Relaxed structures from a DFT study of the (312) twin boundary in θ-CuAl2

They can include metastable forms and reference structures, such as a clean host or a free molecule. Learned potentials proposed many of the starting structures, and made any amorphous part.

One form of the boundary (64 Al and 32 Cu atoms), relaxed in r2SCAN:
96
Lattice="4.8752 0 0 -0.1498 11.9103 0 0 0 23.7694" pbc="T T T"
Cu -0.031 2.971 0.075
Al 4.753 5.483 0.508
Al 2.402 3.505 0.604
Al 1.227 0.952 0.982
Al 3.577 10.903 1.02
Cu 1.133 7.469 1.482
Cu 3.652 1.507 1.552
Al 3.573 8 1.989
Al 1.06 9.974 1.96
Al 2.383 5.446 2.461
Al 0.033 3.481 2.571
Cu -0.057 5.991 2.988
Cu 2.334 11.909 2.999
Al 0.061 0.548 3.522
Al 2.358 2.477 3.616
Al 3.564 9.848 3.897
Al 1.153 7.965 3.97
Cu 3.574 4.49 4.507
Cu 1.075 10.48 4.509
Al 1.186 5.031 4.972
Al 3.576 6.954 4.952
Al 4.812 2.595 5.399
Al 2.865 0.174 5.469
Cu -0.087 8.894 5.984
Cu 2.35 8.894 5.955
Al 0.427 0.174 6.47
Al 2.374 2.595 6.54
Al 3.623 5.031 6.968
Al 1.138 6.954 6.988
Cu 1.137 4.49 7.433
Cu 3.513 10.48 7.43
Al 3.59 7.965 7.969
Al 1.126 9.848 8.043
Al 4.796 2.477 8.324
Al 2.499 0.548 8.417
Cu -0.104 11.909 8.94
Cu 2.38 5.991 8.951
Al 2.471 3.481 9.369
Al -0.055 5.446 9.478
Al 1.136 8 9.951
Al 3.498 9.974 9.979
Cu 1.214 1.507 10.387
Cu 3.57 7.469 10.458
Al 1.139 10.903 10.919
Al 3.665 0.952 10.957
Al -0.036 3.505 11.336
Al 2.315 5.483 11.432
Cu 2.407 2.971 11.865
Cu 4.756 8.939 11.96
Al -0.027 6.428 12.393
Al 2.324 8.405 12.488
Al 1.149 1.007 12.905
Al 3.498 10.958 12.867
Cu 3.593 4.441 13.367
Cu 1.074 10.403 13.437
Al 3.665 1.936 13.845
Al 1.152 3.91 13.873
Al 2.342 6.464 14.346
Al 4.692 8.429 14.455
Cu 2.392 0.002 14.884
Cu 4.783 5.919 14.873
Al 4.664 11.362 15.407
Al 2.367 9.434 15.501
Al 1.162 2.063 15.781
Al 3.573 3.945 15.855
Cu 3.65 1.431 16.394
Cu 1.151 7.42 16.392
Al 1.15 4.957 16.836
Al 3.54 6.879 16.856
Al -0.086 9.315 17.284
Al 1.861 11.737 17.354
Cu 2.375 3.016 17.84
Cu 4.813 3.016 17.869
Al 2.351 9.315 18.425
Al 4.298 11.737 18.355
Al 3.587 4.957 18.872
Al 1.102 6.879 18.852
Cu 1.212 1.431 19.315
Cu 3.589 7.42 19.317
Al 3.599 2.063 19.928
Al 1.135 3.945 19.854
Al -0.07 9.434 20.208
Al 2.227 11.362 20.302
Cu 4.829 0.002 20.825
Cu 2.345 5.919 20.836
Al 2.255 8.429 21.253
Al 4.78 6.464 21.363
Al 3.59 3.91 21.836
Al 1.227 1.936 21.864
Cu 1.155 4.441 22.342
Cu 3.511 10.403 22.272
Al 3.586 1.007 22.804
Al 1.06 10.958 22.842
Al 4.761 8.405 23.221
Al 2.41 6.428 23.316
Cu 2.318 8.939 23.749

One form of the boundary (144 Al and 72 Cu atoms), relaxed in r2SCAN:
216
Lattice="9.7504 0 0 -0.1498 11.9103 0 0 0 26.7051" pbc="T T T"
Cu 3.027 5.229 0.226
Cu 7.902 5.227 0.225
Cu 0.52 11.2 0.235
Cu 5.397 11.201 0.24
Al 0.575 1.802 0.696
Al 5.467 1.794 0.701
Al 2.961 11.737 0.788
Al 7.836 11.749 0.768
Al 9.178 7.216 1.245
Al 1.798 9.19 1.181
Al 6.664 9.198 1.176
Al 4.304 7.213 1.254
Cu 1.845 3.768 1.718
Cu 6.726 3.758 1.721
Cu 9.101 9.75 1.746
Cu 4.221 9.737 1.76
Al 4.287 4.29 2.219
Al 9.16 4.325 2.245
Al 1.77 6.278 2.199
Al 6.658 6.276 2.194
Al 3.089 1.734 2.679
Al 7.956 1.739 2.66
Al 0.598 11.706 2.76
Al 5.444 11.691 2.778
Cu 0.639 2.289 3.183
Cu 5.511 2.274 3.202
Cu 3.058 8.218 3.215
Cu 7.927 8.236 3.177
Al 0.634 8.786 3.72
Al 5.519 8.786 3.749
Al 7.786 10.759 3.742
Al 2.925 10.687 3.822
Al 4.288 6.167 4.112
Al 1.82 4.27 4.184
Al 6.698 4.27 4.175
Al 9.141 6.204 4.18
Cu 4.292 0.751 4.743
Cu 9.143 0.819 4.702
Cu 1.779 6.798 4.74
Cu 6.722 6.796 4.727
Al 1.898 1.327 5.15
Al 4.256 3.25 5.146
Al 6.764 1.311 5.177
Al 9.139 3.241 5.157
Al 8.218 8.731 5.58
Al 0.459 10.864 5.62
Al 3.457 8.392 5.685
Al 5.473 10.771 5.717
Cu 7.876 5.093 6.179
Cu 0.581 5.175 6.225
Cu 3.022 5.178 6.151
Cu 5.461 5.217 6.192
Cu 7.86 10.999 6.468
Al 1 8.492 6.593
Al 5.887 8.188 6.671
Al 2.941 10.795 6.72
Al 4.26 1.346 7.17
Al 9.118 1.27 7.17
Al 1.805 3.218 7.167
Al 6.635 3.214 7.215
Al 8.925 6.846 7.436
Cu 6.624 0.745 7.609
Cu 1.791 0.753 7.593
Cu 4.15 6.761 7.653
Al 9.129 4.144 8.169
Al 4.222 4.233 8.165
Al 1.793 6.155 8.242
Al 6.555 6.041 8.352
Al 7.826 9.12 8.442
Al 0.424 10.69 8.519
Al 2.981 8.741 8.621
Al 5.27 10.678 8.551
Cu 0.449 8.18 9.062
Cu 5.442 8.197 9.135
Cu 7.88 2.216 9.163
Cu 3.002 2.253 9.156
Al 2.932 11.656 9.577
Al 7.822 11.687 9.576
Al 0.581 1.687 9.652
Al 5.44 1.662 9.665
Al 1.766 4.265 10.128
Al 6.641 4.169 10.182
Al 8.995 6.208 10.17
Al 4.116 6.252 10.178
Cu 4.193 3.717 10.64
Cu 9.088 3.707 10.634
Cu 1.678 9.679 10.564
Cu 6.578 9.714 10.578
Al 1.747 7.18 11.071
Al 6.652 7.185 11.105
Al 9 9.124 11.119
Al 4.144 9.139 11.158
Al 0.434 11.678 11.548
Al 2.932 1.741 11.646
Al 5.305 11.687 11.57
Al 7.804 1.748 11.658
Cu 0.509 5.187 12.125
Cu 5.381 5.189 12.125
Cu 2.865 11.138 12.091
Cu 7.749 11.146 12.104
Al 0.591 2.684 12.596
Al 5.453 2.686 12.605
Al 2.947 4.658 12.663
Al 7.83 4.664 12.661
Al 9.011 7.219 13.049
Al 4.134 7.219 13.051
Al 1.613 9.174 13.086
Al 6.492 9.184 13.104
Cu 4.204 0.709 13.593
Cu 9.081 0.71 13.587
Cu 1.699 6.683 13.577
Cu 6.574 6.681 13.579
Al 9.026 10.109 14.049
Al 1.765 0.162 14.121
Al 6.64 0.173 14.14
Al 4.134 10.117 14.054
Al 2.936 2.713 14.529
Al 7.802 2.72 14.534
Al 0.423 4.694 14.598
Al 5.297 4.697 14.607
Cu 0.5 2.161 15.099
Cu 5.38 2.173 15.113
Cu 7.756 8.142 15.07
Cu 2.875 8.152 15.074
Al 2.943 5.634 15.547
Al 7.83 5.632 15.551
Al 0.441 7.586 15.598
Al 5.314 7.62 15.571
Al 1.645 10.171 16.012
Al 6.512 10.176 16.031
Al 4.157 0.219 16.131
Al 9.003 0.204 16.113
Cu 1.674 3.674 16.53
Cu 8.961 9.622 16.536
Cu 6.542 3.692 16.568
Cu 4.089 9.636 16.555
Al 1.814 1.151 17.095
Al 4.082 3.124 17.102
Al 8.966 3.124 17.073
Al 6.676 1.223 17.174
Al 0.46 5.707 17.532
Al 5.312 5.743 17.464
Al 2.903 7.64 17.527
Al 7.78 7.64 17.537
Cu 2.879 5.114 18.08
Cu 7.822 5.113 18.092
Cu 0.458 11.091 18.055
Cu 5.309 11.16 18.095
Al 0.461 8.669 18.509
Al 5.345 8.66 18.499
Al 2.836 10.599 18.529
Al 7.703 10.583 18.502
Al 1.383 3.18 18.932
Al 9.141 1.046 18.972
Al 6.143 3.518 19.038
Al 4.127 1.139 19.07
Cu 4.14 6.693 19.545
Cu 6.579 6.732 19.504
Cu 1.725 6.817 19.531
Cu 9.02 6.735 19.578
Cu 1.741 0.911 19.821
Al 8.601 3.418 19.945
Al 3.714 3.722 20.023
Al 6.66 1.115 20.072
Al 7.795 8.692 20.519
Al 0.483 10.641 20.523
Al 5.341 10.564 20.523
Al 2.966 8.696 20.568
Al 0.676 5.064 20.788
Cu 7.81 11.157 20.946
Cu 5.451 5.149 21.005
Cu 2.976 11.166 20.961
Al 5.378 7.677 21.518
Al 0.471 7.766 21.522
Al 7.807 5.755 21.594
Al 3.046 5.869 21.704
Al 1.775 2.79 21.795
Al 4.331 1.232 21.904
Al 9.177 1.22 21.871
Al 6.619 3.169 21.974
Cu 9.151 3.73 22.414
Cu 4.159 3.714 22.488
Cu 1.721 9.695 22.516
Cu 6.599 9.657 22.508
Al 1.779 0.224 22.929
Al 6.668 0.254 22.93
Al 4.161 10.249 23.017
Al 9.019 10.223 23.005
Al 0.606 5.702 23.523
Al 5.484 5.658 23.53
Al 7.835 7.646 23.481
Al 2.96 7.742 23.535
Cu 3.022 2.196 23.93
Cu 7.922 2.232 23.917
Cu 0.512 8.204 23.986
Cu 5.407 8.194 23.993
Al 7.854 4.731 24.424
Al 0.601 2.786 24.472
Al 5.457 2.771 24.511
Al 2.949 4.725 24.458
Al 4.296 0.223 24.922
Al 9.167 0.233 24.901
Al 1.797 10.162 25.01
Al 6.668 10.169 24.998
Cu 6.736 0.772 25.444
Cu 1.851 0.764 25.456
Cu 4.22 6.721 25.477
Cu 9.092 6.723 25.478
Al 9.009 9.227 25.948
Al 1.77 7.246 26.014
Al 6.654 7.252 26.015
Al 4.147 9.225 25.958
Al 7.988 2.737 26.439
Al 0.589 4.692 26.401
Al 5.467 4.691 26.404
Al 3.109 2.726 26.457

One form of the boundary (64 Al and 32 Cu atoms), relaxed in r2SCAN:
96
Lattice="4.8752 0 0 -0.1498 11.9103 0 0 0 23.7593" pbc="T T T"
Al 4.786 6.394 0.046
Cu 4.709 8.901 0.515
Cu 2.334 2.927 0.559
Al 2.249 5.434 0.999
Al 4.769 3.454 1.093
Al 3.585 0.913 1.541
Al 1.069 10.885 1.573
Cu 3.512 7.407 1.99
Cu 1.141 1.474 2.08
Al 1.08 7.906 2.481
Al 3.438 9.927 2.463
Al 4.756 5.374 2.995
Al 2.394 3.471 3.055
Cu 2.317 5.924 3.492
Cu 4.674 11.893 3.601
Al 4.738 2.497 4.083
Al 2.429 0.9 4.177
Al 1.009 9.783 4.331
Al 3.565 7.86 4.466
Cu 1.062 4.434 5.045
Al 3.37 10.556 5.222
Al 1.096 6.893 5.449
Al 3.53 4.931 5.487
Al 0.548 0.216 6.052
Cu 2.384 2.745 6.237
Cu -0.098 8.876 6.436
Cu 2.323 8.791 6.466
Al 4.833 2.656 6.942
Al 2.937 0.516 7.088
Al 1.219 5.014 7.487
Al 3.586 6.94 7.501
Cu 1.173 10.526 7.88
Cu 3.6 4.503 7.959
Al 1.15 8.008 8.485
Al 3.612 9.918 8.459
Al 0.151 0.593 8.945
Al 2.384 2.543 8.917
Cu 2.557 0.028 9.468
Cu -0.018 6.014 9.456
Al 0.057 3.503 9.891
Al 2.42 5.477 9.991
Al 3.628 8.061 10.405
Al 1.133 10.016 10.46
Cu 3.704 1.534 10.929
Cu 1.188 7.51 10.951
Al 3.665 10.935 11.436
Al 1.28 0.978 11.494
Al 2.448 3.538 11.852
Al -0.061 5.516 11.926
Cu 0.017 3.009 12.394
Cu 2.392 8.983 12.438
Al 2.477 6.476 12.878
Al -0.043 8.457 12.973
Al 1.141 10.997 13.421
Al 3.657 1.025 13.453
Cu 1.214 4.503 13.87
Cu 3.584 10.436 13.96
Al 1.288 1.984 14.342
Al 3.646 4.004 14.36
Al -0.03 6.536 14.875
Al 2.332 8.439 14.935
Cu 2.408 5.986 15.372
Cu 0.052 0.018 15.48
Al -0.012 9.413 15.963
Al 2.296 11.01 16.057
Al 3.717 2.127 16.21
Al 1.16 4.051 16.346
Cu 3.663 7.476 16.925
Al 1.356 1.354 17.101
Al 3.629 5.017 17.328
Al 1.196 6.979 17.367
Al 4.177 11.694 17.931
Cu 2.342 9.165 18.117
Cu 4.823 3.034 18.315
Cu 2.402 3.119 18.345
Al -0.108 9.254 18.822
Al 1.789 11.394 18.968
Al 1.14 4.971 19.38
Al 3.506 6.896 19.366
Cu 3.552 1.385 19.76
Cu 1.125 7.408 19.839
Al 1.113 1.993 20.338
Al 3.575 3.903 20.364
Al 2.342 9.368 20.796
Al 4.574 11.317 20.824
Cu 4.743 5.896 21.336
Cu 2.168 11.882 21.347
Al 4.669 8.407 21.771
Al 2.305 6.433 21.871
Al 3.593 1.894 22.34
Al 1.097 3.849 22.285
Cu 3.538 4.4 22.831
Cu 1.022 10.376 22.809
Al 1.06 0.975 23.316
Al 3.445 10.932 23.374
Al 2.277 8.372 23.732

One form of the boundary (64 Al and 32 Cu atoms), relaxed in r2SCAN:
96
Lattice="4.8752 0 0 -0.1498 11.9103 0 0 0 23.8451" pbc="T T T"
Cu 3.672 1.485 0.212
Cu 1.18 7.456 0.287
Al 1.232 1.994 0.736
Al 3.615 4.006 0.655
Al -0.104 11.357 1.221
Al 2.432 9.41 1.331
Cu 2.477 -0.001 1.741
Cu 0.006 5.974 1.718
Al 2.461 6.563 2.3
Al 4.762 8.441 2.362
Al 1.278 3.953 2.516
Al 3.671 1.974 2.678
Cu 3.638 4.511 3.155
Cu 1.116 10.409 3.28
Al 1.212 0.992 3.697
Al 3.6 10.953 3.72
Al 0.288 6.324 4.202
Al 2.4 8.522 4.302
Cu 2.421 2.988 4.753
Al -0.021 3.202 4.755
Cu -0.032 8.685 5.031
Al 2.741 5.884 5.154
Al 3.663 0.978 5.712
Al 1.054 10.924 5.72
Cu 3.463 10.419 6.155
Cu 1.091 4.537 6.349
Al 1.294 1.99 6.8
Al 3.576 3.953 7.032
Al -0.057 6.745 6.986
Al 2.243 8.48 7.112
Cu 4.867 0.045 7.697
Cu 2.374 6.033 7.685
Al -0.087 9.468 8.117
Al 2.277 11.379 8.196
Al 3.615 1.989 8.76
Al 1.096 4.043 8.814
Cu 3.557 7.496 9.128
Cu 1.174 1.502 9.25
Al 3.602 4.99 9.71
Al 1.111 6.945 9.681
Al 2.293 9.487 10.104
Al 4.642 11.45 10.199
Cu 4.732 8.955 10.634
Cu 2.359 2.987 10.741
Al 2.456 0.491 11.184
Al 4.806 2.463 11.272
Al 1.105 5.021 11.624
Al 3.471 6.978 11.652
Cu 1.053 10.426 12.135
Cu 3.546 4.455 12.209
Al 1.111 7.904 12.578
Al 3.494 9.916 12.658
Al 4.83 0.554 13.143
Al 2.293 2.5 13.254
Cu 4.72 5.936 13.641
Cu 2.398 0.001 13.663
Al 2.264 5.347 14.223
Al -0.037 3.469 14.285
Al 3.447 7.957 14.438
Al 1.054 9.936 14.601
Cu 1.088 7.399 15.078
Cu 3.609 1.501 15.203
Al 1.125 0.957 15.643
Al 3.513 10.918 15.619
Al 4.438 5.587 16.124
Al 2.325 3.388 16.225
Al 4.746 8.708 16.677
Cu 2.305 8.922 16.676
Cu 4.757 3.226 16.953
Al 1.984 6.026 17.076
Al 3.671 0.986 17.642
Al 1.063 10.932 17.635
Cu 1.262 1.491 18.077
Cu 3.635 7.374 18.272
Al 3.431 9.92 18.722
Al 4.782 5.165 18.908
Al 2.483 3.431 19.034
Al 1.15 7.957 18.954
Cu 2.351 5.877 19.608
Cu -0.141 11.865 19.62
Al 4.812 2.442 20.039
Al 2.448 0.531 20.118
Al 3.629 7.867 20.737
Al 1.11 9.921 20.683
Cu 1.168 4.414 21.051
Cu 3.551 10.408 21.173
Al 3.615 4.965 21.604
Al 1.124 6.92 21.632
Al 2.432 2.424 22.026
Al 0.083 0.46 22.122
Cu -0.006 2.955 22.557
Cu 2.366 8.923 22.663
Al 2.27 11.419 23.106
Al -0.081 9.448 23.195
Al 3.621 6.889 23.546
Al 1.254 4.932 23.574

The cleaved cell (64 Al and 32 Cu atoms), relaxed in r2SCAN:
96
Lattice="4.8752 0 0 -0.1498 11.9103 0 0 0 36.7694" pbc="T T F"
Cu 3.432 10.291 6.793
Al 3.145 7.971 7.173
Al 1 9.851 7.268
Al 2.454 0.378 7.74
Al 4.533 2.484 7.958
Cu 2.277 5.927 8.116
Cu 4.712 11.908 8.076
Al 2.163 3.547 8.519
Al 4.727 5.371 8.576
Al 1.08 7.878 9.129
Al 3.492 9.912 9.247
Cu 1.2 1.441 9.608
Cu 3.533 7.408 9.653
Al 1.094 10.868 10.113
Al 3.657 0.892 10.219
Al -0.03 3.488 10.58
Al 2.301 5.43 10.596
Cu 2.4 2.938 11.039
Cu -0.111 8.871 11.152
Al -0.051 6.365 11.543
Al 2.317 8.354 11.659
Al 1.153 0.965 12.102
Al 3.505 10.882 12.059
Cu 3.577 4.393 12.564
Cu 1.077 10.358 12.623
Al 3.661 1.898 13.025
Al 1.148 3.87 13.058
Al 2.335 6.421 13.508
Al 4.704 8.385 13.636
Cu 4.783 5.88 14.033
Cu 2.247 11.868 14.064
Al 4.667 11.316 14.597
Al 2.371 9.393 14.685
Al 1.156 2.012 14.959
Al 3.578 3.915 15.039
Cu 3.648 1.393 15.572
Cu 1.151 7.375 15.559
Al 1.148 4.923 16.011
Al 3.54 6.833 16.013
Al -0.095 9.265 16.459
Al 1.868 11.708 16.536
Cu 2.373 2.984 17.003
Cu 4.814 2.978 17.034
Al 4.306 11.697 17.534
Al 2.344 9.291 17.617
Al 3.588 4.922 18.032
Al 1.109 6.843 18.015
Cu 1.209 1.403 18.483
Cu 3.594 7.389 18.468
Al 1.14 3.924 19.009
Al 3.597 2.029 19.083
Al -0.072 9.397 19.396
Al 2.232 11.339 19.47
Cu 2.354 5.902 20
Cu 4.686 11.887 20.007
Al 2.27 8.411 20.427
Al 4.785 6.459 20.514
Al 1.228 1.925 21.027
Al 3.588 3.897 20.987
Cu 3.509 10.39 21.449
Cu 1.151 4.429 21.481
Al 3.582 0.999 21.966
Al 1.058 10.944 22.021
Al 4.758 8.384 22.393
Al 2.405 6.425 22.473
Cu 2.322 8.939 22.932
Cu -0.037 2.975 22.999
Al 4.755 5.48 23.414
Al 2.393 3.499 23.518
Al 1.209 0.949 23.923
Al 3.559 10.897 23.985
Cu 1.125 7.456 24.405
Cu 3.634 1.483 24.47
Al 1.047 9.951 24.88
Al 3.57 8.01 24.97
Al 2.418 5.473 25.315
Al 0.009 3.458 25.475
Cu 4.799 5.964 25.893
Cu 2.431 0.021 25.976
Al -0.003 0.523 26.426
Al 2.371 2.52 26.445
Al 1.153 7.945 26.911
Al 3.445 9.851 26.935
Cu 0.996 10.396 27.313
Cu 3.638 4.415 27.518
Al 1.212 4.911 27.652
Al 3.628 6.913 27.885
Al 2.301 0.634 28.476
Al 4.828 2.308 28.467
Cu 4.631 8.948 28.975
Al 4.581 11.422 29.164
Al 2.399 3.137 29.446
Cu 2.351 10.282 29.372
Al 1.929 7.908 29.634
Cu 2.432 5.529 29.711
Al 4.809 4.719 29.977

The cleaved cell (64 Al and 32 Cu atoms), relaxed in r2SCAN:
96
Lattice="4.8752 0 0 -0.1498 11.9103 0 0 0 36.7694" pbc="T T F"
Al 2.433 0.091 6.629
Al 4.43 2.429 6.845
Cu 4.697 11.869 6.968
Cu 2.264 5.994 7.101
Al 2.103 3.616 7.385
Al 4.758 5.41 7.566
Al 1.195 7.984 8.07
Al 3.516 9.959 8.062
Cu 1.232 1.472 8.432
Cu 3.609 7.486 8.42
Al 1.14 10.902 8.956
Al 3.666 0.898 9.08
Al 0.02 3.47 9.464
Al 2.37 5.494 9.524
Cu 2.453 2.987 9.885
Cu -0.069 8.928 9.987
Al 0.002 6.44 10.407
Al 2.389 8.41 10.548
Al 1.216 1 10.944
Al 3.565 10.93 10.931
Cu 3.65 4.436 11.428
Cu 1.137 10.412 11.467
Al 3.723 1.931 11.862
Al 1.223 3.919 11.914
Al 2.417 6.479 12.372
Al -0.091 8.444 12.491
Cu 2.461 0.003 12.923
Cu -0.012 5.933 12.892
Al -0.137 11.368 13.439
Al 2.447 9.434 13.515
Al 1.231 2.055 13.815
Al 3.664 3.955 13.892
Cu 3.725 1.434 14.423
Cu 1.235 7.426 14.424
Al 1.232 4.966 14.863
Al 3.624 6.883 14.878
Al -0.007 9.323 15.31
Al 1.945 11.736 15.386
Cu 2.453 3.025 15.848
Cu 0.019 3.022 15.886
Al 4.382 11.737 16.383
Al 2.431 9.327 16.466
Al 3.668 4.956 16.894
Al 1.188 6.886 16.879
Cu 1.293 1.438 17.326
Cu 3.675 7.423 17.331
Al 3.678 2.064 17.934
Al 1.222 3.946 17.871
Al 0.015 9.435 18.245
Al 2.316 11.376 18.328
Cu 0.045 0.013 18.852
Cu 2.431 5.93 18.855
Al 2.354 8.447 19.278
Al -0.009 6.48 19.377
Al 3.676 3.918 19.841
Al 1.319 1.951 19.877
Cu 1.242 4.448 20.349
Cu 3.598 10.429 20.303
Al 3.672 1.027 20.826
Al 1.146 10.985 20.878
Al -0.029 8.428 21.231
Al 2.497 6.447 21.325
Cu 2.41 8.975 21.782
Cu 0.055 2.985 21.855
Al -0.046 5.487 22.261
Al 2.487 3.504 22.379
Al 1.306 0.973 22.816
Al 3.653 10.927 22.839
Cu 1.207 7.478 23.224
Cu 3.737 1.502 23.338
Al 1.139 10.012 23.746
Al 3.662 8.049 23.795
Al 2.494 5.47 24.201
Al 0.118 3.467 24.358
Cu 0.049 5.948 24.717
Cu 2.548 0.032 24.864
Al 0.117 0.541 25.333
Al 2.468 2.548 25.31
Al 1.201 8.03 25.642
Al 3.57 9.911 25.837
Cu 3.69 4.482 26.33
Cu 1.135 10.406 26.288
Al 3.681 6.984 26.508
Al 1.322 5.408 26.747
Al 0.065 2.293 27.348
Al 2.548 0.644 27.362
Cu 4.654 8.872 27.831
Cu 2.119 8.006 27.977
Al 2.492 3.26 28.204
Al -0.016 11.405 28.264
Cu 2.55 10.383 28.411
Cu 0.045 4.416 28.595
Al 2.844 5.755 29.105
Al 0.393 6.8 29.252
Al 3.378 8.54 30.14
Al 0.949 9.438 30.106
